Relaxed point defects in Ni3Al2Si (Cmmm)

Each is one defect in a periodic cell, named by the atoms that it adds and removes. Nearby atoms may have rearranged, and its site needn't be the most stable one. Unless it was free, the lattice is the bulk crystal's, which may come from another functional.

One interstitial H atom (Al8HNi12Si4), relaxed in r2SCAN with the lattice free:
25
Lattice="-1.9786 5.9694 0 -3.9705 -0.0045 -5.8419 -3.9705 -0.0044 5.8419" pbc="T T T"
Ni -5.943 5.964 -4.356
Si -3.969 1.904 -2.929
Si -5.951 4.047 -2.941
Al -3.964 5.943 -2.918
Ni -5.953 2.047 -1.65
Ni -1.983 2.055 -1.626
Ni -7.927 3.875 -1.613
Ni -3.976 3.882 -1.603
Ni -3.977 -0.003 -1.513
Al -8.004 1.983 -0.007
H -5.954 1.972 -0.007
Al -3.904 1.98 -0.007
Al -5.944 3.996 -0.007
Al -1.988 3.961 -0.007
Al -7.937 5.886 -0.007
Al -3.963 5.949 -0.007
Ni -3.977 -0.003 1.499
Ni -5.953 2.047 1.635
Ni -1.983 2.055 1.612
Ni -7.927 3.875 1.599
Ni -3.976 3.882 1.589
Si -3.969 1.904 2.914
Si -5.951 4.047 2.927
Al -3.964 5.943 2.904
Ni -5.943 5.964 4.342
